Relaxed crystal structures

Cs4K2Au (I4/mmm), relaxed in r2SCAN:
{"group": "I4/mmm", "cell": {"a": 7.043, "c": 26.437}, "sites": [["Cs", "4c", 0, 0.5, 0], ["Cs", "4e", 0, 0, 0.3149], ["K", "4e", 0, 0, 0.1247], ["Au", "2a", 0, 0, 0]]}

Sr2GaO4 (I4/mmm), relaxed in r2SCAN:
{"group": "I4/mmm", "cell": {"a": 3.906, "c": 12.49}, "sites": [["Sr", "4e", 0, 0, 0.3587], ["Ga", "2a", 0, 0, 0], ["O", "4c", 0, 0.5, 0], ["O", "4e", 0, 0, 0.1601]]}
